Relaxed crystal structures

URh6Si4 (P-6m2), relaxed in r2SCAN:
{"group": "P-6m2", "cell": {"a": 6.995, "c": 3.753}, "sites": [["U", "1a", 0, 0, 0], ["Rh", "3j", 0.5326, 0.4674, 0], ["Rh", "3k", 0.1973, 0.8027, 0.5], ["Si", "1c", "1/3", "2/3", 0], ["Si", "3k", 0.7982, 0.2018, 0.5]]}

MgRh6B4 (P-6m2), relaxed in r2SCAN:
{"group": "P-6m2", "cell": {"a": 7.084, "c": 2.828}, "sites": [["Mg", "1a", 0, 0, 0], ["Rh", "3j", 0.545, 0.455, 0], ["Rh", "3k", 0.1898, 0.8102, 0.5], ["B", "1c", "1/3", "2/3", 0], ["B", "3k", 0.8231, 0.1769, 0.5]]}

ScRh6P4 (P-6m2), relaxed in PBE:
{"group": "P-6m2", "cell": {"a": 6.989, "c": 3.657}, "sites": [["Sc", "1a", 0, 0, 0], ["Rh", "3j", 0.5327, 0.4673, 0], ["Rh", "3k", 0.1927, 0.8073, 0.5], ["P", "1c", "1/3", "2/3", 0], ["P", "3k", 0.8128, 0.1872, 0.5]]}

Ru3Rh4P4 (P-6m2), relaxed in r2SCAN:
{"group": "P-6m2", "cell": {"a": 6.954, "c": 3.523}, "sites": [["Rh", "1a", 0, 0, 0], ["Rh", "3j", 0.535, 0.465, 0], ["Ru", "3k", 0.1939, 0.8061, 0.5], ["P", "1c", "1/3", "2/3", 0], ["P", "3k", 0.8189, 0.1811, 0.5]]}

Rh4Ir3P4 (P-6m2), relaxed in r2SCAN:
{"group": "P-6m2", "cell": {"a": 7.021, "c": 3.516}, "sites": [["Rh", "1a", 0, 0, 0], ["Rh", "3j", 0.5369, 0.4631, 0], ["Ir", "3k", 0.1924, 0.8076, 0.5], ["P", "1c", "1/3", "2/3", 0], ["P", "3k", 0.821, 0.179, 0.5]]}

BaRh6P4 (P-6m2), relaxed in r2SCAN:
{"group": "P-6m2", "cell": {"a": 7.077, "c": 3.76}, "sites": [["Ba", "1a", 0, 0, 0], ["Rh", "3j", 0.5339, 0.4661, 0], ["Rh", "3k", 0.2037, 0.7963, 0.5], ["P", "1c", "1/3", "2/3", 0], ["P", "3k", 0.8038, 0.1962, 0.5]]}
